Relaxed surfaces of Sm2RhGe3 (P6/mmm)

Miller indices refer to the conventional cell with roughly a = 8.4 Å, c = 4.1 Å. A slab's termination, or an adsorbate's site, needn't be the most stable one. Unless it was free, the lattice is the bulk crystal's, which may come from another functional.

A (20-21) slab (24 Ge, 8 Rh and 16 Sm atoms), relaxed in r2SCAN:
48
Lattice="8.4342 0 0 4.2171 10.9992 0 0 0 24.6022" pbc="T T F"
Ge 2.143 3.97 7.813
Ge 6.291 3.97 7.813
Ge 8.434 9.469 7.757
Sm 2.178 0.729 8.282
Sm 6.256 0.729 8.282
Sm 4.217 6.094 8.309
Sm 8.434 6.096 8.265
Ge 6.309 8.446 8.381
Ge 10.56 8.446 8.381
Rh 4.217 9.65 8.477
Ge 8.434 2.983 8.598
Rh 4.217 3.039 8.731
Rh 8.434 1.119 10.187
Ge 4.217 1.325 10.441
Ge 6.331 6.952 10.486
Ge 10.537 6.952 10.486
Sm 8.434 9.187 10.948
Sm 2.084 3.718 10.959
Sm 6.35 3.718 10.959
Sm 4.217 9.092 11.072
Rh 4.217 5.965 11.25
Ge 2.055 0.639 11.414
Ge 6.379 0.639 11.414
Ge 8.434 5.955 11.36
Ge 4.217 4.566 13.242
Ge 6.272 9.882 13.189
Ge 10.596 9.882 13.189
Rh 8.434 4.556 13.352
Sm 8.434 1.429 13.531
Sm 6.301 6.803 13.643
Sm 10.567 6.803 13.643
Sm 4.217 1.334 13.654
Ge 2.114 3.569 14.116
Ge 6.32 3.569 14.116
Ge 8.434 9.196 14.161
Rh 4.217 9.403 14.415
Rh 8.434 7.482 15.871
Ge 4.217 7.538 16.005
Rh 8.434 0.871 16.125
Ge 2.092 2.075 16.222
Ge 6.342 2.075 16.222
Sm 4.217 4.425 16.337
Sm 8.434 4.427 16.294
Sm 6.396 9.792 16.32
Sm 10.473 9.792 16.32
Ge 4.217 1.053 16.845
Ge 6.36 6.551 16.789
Ge 10.509 6.551 16.789

A (11-21) slab (24 Ge, 8 Rh and 16 Sm atoms), relaxed in r2SCAN with the first 24 atoms held:
48
Lattice="9.3831 0 0 -1.9887 9.1699 0 0 0 25.7804" pbc="T T F"
Sm 5.499 1.001 10.674
Rh 8.295 2.53 10.674
Ge 6.421 4.041 10.674
Sm -0.187 5.586 10.674
Ge 2.589 7.132 10.674
Rh 0.714 8.643 10.674
Ge 8.295 0.612 12.13
Sm 1.709 2.119 12.146
Sm 5.406 6.704 12.146
Ge -1.16 8.237 12.13
Ge 4.505 3.626 12.162
Ge 2.589 5.171 12.162
Ge 6.379 0.196 13.618
Rh 4.505 1.708 13.618
Sm 7.301 3.236 13.618
Rh 0.714 4.764 13.618
Ge -1.16 6.276 13.618
Sm 1.615 7.821 13.618
Ge 2.63 1.301 15.074
Ge 0.714 2.847 15.074
Sm 3.51 4.353 15.09
Ge 6.307 5.86 15.106
Ge 4.39 7.405 15.106
Sm 7.208 8.938 15.09
Ge 4.655 2.141 7.696
Ge 1.105 5.003 7.696
Sm 7.413 3.355 7.944
Sm 1.707 7.956 7.944
Rh 6.363 0.5 8.086
Rh -0.86 6.325 8.086
Ge 2.735 1.409 9.107
Ge 0.797 2.972 9.107
Ge 6.375 6.004 9.108
Ge 4.516 7.503 9.108
Sm 3.594 4.457 9.24
Sm 7.294 9.045 9.276
Sm 5.412 0.992 16.54
Sm -0.177 5.499 16.54
Rh 6.273 3.97 16.566
Rh 2.55 6.972 16.566
Ge 8.198 2.494 16.772
Ge 0.7 8.54 16.772
Sm 5.199 6.447 17.836
Sm 1.626 2.016 17.912
Ge 8.113 0.346 18.022
Ge 4.307 3.397 17.965
Ge 2.407 4.929 17.965
Ge -1.381 8.002 18.022

A (10-11) slab (18 Ge, 6 Rh and 12 Sm atoms), relaxed in r2SCAN:
36
Lattice="8.4342 0 0 4.2171 8.3821 0 0 0 26.2094" pbc="T T F"
Sm 6.284 5.518 8.04
Ge 2.047 0.149 8.431
Ge 6.239 0.168 8.497
Ge 4.123 7.31 8.907
Rh 8.335 7.367 8.996
Sm 4.182 1.896 9.644
Sm 8.425 1.944 9.592
Ge 8.52 5.132 9.938
Rh 4.339 5.132 10.053
Ge 2.194 4.075 10.506
Ge 6.385 4.107 10.756
Sm 6.353 7.242 11.338
Sm 10.546 7.157 11.259
Ge 6.329 1.919 11.893
Ge 2.116 2.045 11.99
Rh 4.214 0.949 12.522
Ge 8.453 0.863 12.535
Sm 4.235 4.034 13.105
Sm 8.465 4.034 13.105
Rh 4.214 7.119 13.687
Ge 8.453 7.205 13.674
Ge 10.55 6.023 14.219
Ge 6.329 6.15 14.316
Sm 6.353 0.827 14.871
Sm 2.112 0.911 14.951
Ge 6.385 3.961 15.453
Ge 2.194 3.993 15.704
Rh 4.339 2.937 16.156
Ge 8.52 2.936 16.271
Sm 8.425 6.124 16.617
Sm 4.182 6.172 16.565
Rh 8.335 0.701 17.214
Ge 4.123 0.759 17.302
Ge 6.239 7.901 17.713
Ge 10.481 7.919 17.779
Sm 6.284 2.551 18.17

A (21-31) slab (30 Ge, 10 Rh and 20 Sm atoms), relaxed in r2SCAN with the first 24 atoms held:
60
Lattice="9.3831 0 0 -0.1868 11.7784 0 0 0 26.5382" pbc="T T F"
Sm 7.394 4.349 11.168
Sm 7.301 10.238 11.168
Ge 4.505 8.775 11.529
Ge 4.619 2.853 11.554
Rh 6.493 1.39 11.932
Ge 6.421 7.279 11.915
Sm 3.604 5.799 12.314
Sm 3.51 11.688 12.314
Ge 0.787 4.319 12.713
Rh 0.714 10.208 12.696
Ge 2.703 2.823 13.099
Ge 2.589 8.745 13.074
Sm 9.29 1.36 13.46
Sm 9.196 7.249 13.46
Ge 6.421 5.753 13.846
Ge 6.307 11.675 13.821
Rh 8.295 4.289 14.224
Ge 8.223 10.179 14.207
Sm 5.499 2.809 14.606
Sm 5.406 8.699 14.606
Rh 2.703 1.33 14.988
Ge 2.589 7.218 15.005
Ge 4.505 5.722 15.391
Ge 4.39 11.645 15.366
Sm 9.145 11.666 7.947
Sm 9.034 5.786 8.115
Ge 8.626 2.757 8.237
Ge 6.463 10.382 8.196
Ge 8.405 8.831 8.409
Rh 6.747 4.331 8.498
Sm 5.678 1.333 9.034
Sm 5.569 7.413 9.009
Ge 2.814 0.039 9.098
Ge 2.671 5.958 9.11
Ge 4.503 4.345 9.408
Rh 4.484 10.252 9.625
Sm 1.816 2.881 10.036
Sm 1.655 8.849 10.078
Ge 8.406 1.465 10.418
Rh 8.292 7.289 10.381
Ge 0.786 11.737 10.825
Ge 0.891 5.923 10.857
Sm 1.606 10.291 15.56
Sm 1.683 4.236 15.671
Ge 8.253 2.793 16.165
Ge 8.23 8.672 16.224
Ge 0.798 1.269 16.566
Rh 0.919 7.51 16.698
Sm 7.397 5.689 16.823
Sm 7.207 11.631 16.913
Rh 4.571 4.24 17.262
Ge 4.397 10.19 17.48
Ge 6.307 2.599 17.672
Ge 6.271 8.572 17.713
Sm 3.574 1.372 17.868
Sm 3.621 7.072 17.984
Rh 2.134 9.63 18.088
Ge 0.83 5.718 18.262
Ge 0.638 11.449 18.468
Ge 2.628 4.214 18.703
